Relaxed point defects in InLiO2 (I41/amd)

Each is one defect in a periodic cell, named by the atoms that it adds and removes. Nearby atoms may have rearranged, and its site needn't be the most stable one. Unless it was free, the lattice is the bulk crystal's, which may come from another functional.

One interstitial H atom (HIn20Li20O40, charge +1), loosely relaxed in r2SCAN:
81
Lattice="-8.651 4.3255 0 -4.3255 -8.651 0 4.3255 0 9.3154" pbc="T T T"
Li -2.17 -2.144 0.006
Li -6.492 2.155 0.011
O -8.658 -2.162 0.11
O -4.322 -2.143 0.11
O -4.325 2.168 0.116
O -4.331 -6.53 0.186
O -8.667 2.213 0.187
Li -10.617 -4.308 1.983
O -8.632 -4.324 2.129
O -4.316 -4.285 2.142
O -8.678 -0.027 2.152
O -4.341 0.016 2.174
In -4.346 -6.387 2.334
Li -6.507 -4.29 2.314
Li -2.174 -4.318 2.316
In -8.65 -2.164 2.306
In -4.331 -2.147 2.309
Li -6.481 -0.023 2.275
In -8.673 2.078 2.336
In -4.33 2.171 2.314
O -2.178 -6.532 2.435
O -6.493 -2.153 2.448
O 0.088 0.008 2.369
O -6.506 2.209 2.43
O -6.488 -6.526 2.469
O -2.162 -2.099 2.465
Li -2.259 0.009 2.476
H 0.708 0.006 3.112
O -4.342 -6.454 4.504
O -8.664 -2.188 4.504
O -4.329 -2.15 4.498
O -0.02 -2.187 4.503
O -4.345 2.201 4.507
In -2.177 -6.49 4.627
In -6.486 -2.153 4.634
In -6.51 2.171 4.626
In -6.501 -6.473 4.657
Li -8.616 -4.314 4.678
Li -4.334 -4.314 4.711
Li -0.008 -4.328 4.698
In -2.177 -2.157 4.659
Li -4.348 -0.003 4.669
O -6.489 -4.315 4.776
O -2.164 -4.325 4.771
O -6.499 0.008 4.78
O -2.171 0.015 4.81
O 1.999 0.005 4.757
Li -0.075 0.028 5.034
O -2.157 -6.494 6.813
Li -8.655 -2.158 6.846
O -6.496 -2.16 6.826
O -2.17 -2.157 6.846
O -6.492 2.181 6.815
O -2.179 2.179 6.841
Li -4.343 2.169 6.855
Li -4.333 -6.468 7.018
In -6.482 -4.313 6.964
In -2.154 -4.329 6.956
Li -4.333 -2.155 6.988
Li -0.007 -2.171 7.02
In -6.494 0.011 6.963
In -2.194 0.012 7.001
In 2.152 0.006 6.962
O -8.654 -4.316 7.051
O -4.327 -4.324 7.097
O 0.002 -4.336 7.1
O -4.34 0.027 7.114
O -0.018 0.019 7.1
O -2.145 -4.339 9.141
In -8.65 -4.322 9.22
O -6.499 -4.321 9.194
O -6.497 0.008 9.152
O -2.175 0.019 9.178
O 2.187 0.012 9.157
Li -2.151 -6.493 9.311
In -4.29 -4.319 9.266
In 0.001 -4.323 9.28
Li -2.158 -2.151 9.286
Li -6.486 -2.138 9.304
In -4.343 0.009 9.291
In 0.004 0.013 9.302

One interstitial H atom (HIn20Li20O40, charge -1), loosely relaxed in r2SCAN:
81
Lattice="-8.651 4.3255 0 -4.3255 -8.651 0 4.3255 0 9.3154" pbc="T T T"
In -8.659 -4.326 0.018
Li -10.782 -2.151 0.022
Li -6.514 2.193 0.031
O -8.642 -2.153 0.132
In -0.101 0.055 0.094
O -4.257 2.147 0.146
O -4.415 -2.182 0.164
O -8.606 2.188 0.154
H -5.746 -7.557 1.169
O -8.71 -4.301 2.188
O -4.302 -4.333 2.174
O -8.641 0 2.163
O -4.251 -0.006 2.177
In -4.417 -6.528 2.252
Li -2.195 -4.356 2.298
Li -10.786 -4.312 2.322
Li -6.486 -4.274 2.341
In -4.323 -2.172 2.328
In -8.67 -2.144 2.327
Li -6.461 -0.008 2.32
In -8.616 2.137 2.339
In -4.281 2.165 2.346
O -2.188 -6.43 2.448
O 0.244 -0.084 2.386
O -6.494 -2.172 2.482
O -2.144 -2.153 2.479
Li -2.207 -0.07 2.494
O -6.432 2.055 2.455
O -6.547 -6.172 2.684
O -4.325 -6.485 4.49
O -4.32 -2.173 4.502
O 0.007 -2.219 4.545
O -8.666 -2.146 4.5
Li 0.043 0.019 4.464
In -2.184 -6.482 4.633
Li -8.648 -4.315 4.635
Li -4.335 -4.344 4.608
In -6.472 2.137 4.62
O -4.333 2.149 4.554
In -6.485 -6.445 4.748
Li 0 -4.342 4.748
In -6.495 -2.165 4.675
In -2.16 -2.171 4.655
Li -4.32 0.012 4.69
O -2.18 -4.328 4.812
O -6.471 -0.029 4.788
O -2.174 0.006 4.751
O 2.21 0 4.761
O -6.505 -4.284 4.902
O -2.184 -2.162 6.834
O -6.487 2.13 6.77
O -2.184 -6.495 6.87
Li 0.017 -2.167 6.862
O -6.436 -2.138 6.862
In 2.163 -0.029 6.902
O -2.148 2.165 6.895
Li -4.326 -6.502 7.013
In -2.171 -4.326 6.984
Li -4.33 -2.168 7.005
In -6.477 0.001 6.978
In -2.148 -0.003 6.969
Li -4.333 2.197 7.048
In -6.514 -4.3 7.064
O -0.003 -4.287 7.083
O -4.301 0.013 7.117
O -0.022 0.006 7.086
Li 0.04 -6.498 7.184
O -8.654 -4.314 7.187
O -4.332 -4.33 7.162
O 2.09 -0.298 8.967
Li -2.227 -6.43 9.149
O -6.498 -4.351 9.224
O -2.159 -4.359 9.167
O -2.145 -0.007 9.17
O -6.447 0.103 9.155
O 0.256 -6.401 9.266
In 0.025 -4.305 9.294
Li -2.15 -2.155 9.31
Li 2.191 -2.198 9.259
In -4.3 0.019 9.303
In 0.021 -0.023 9.291
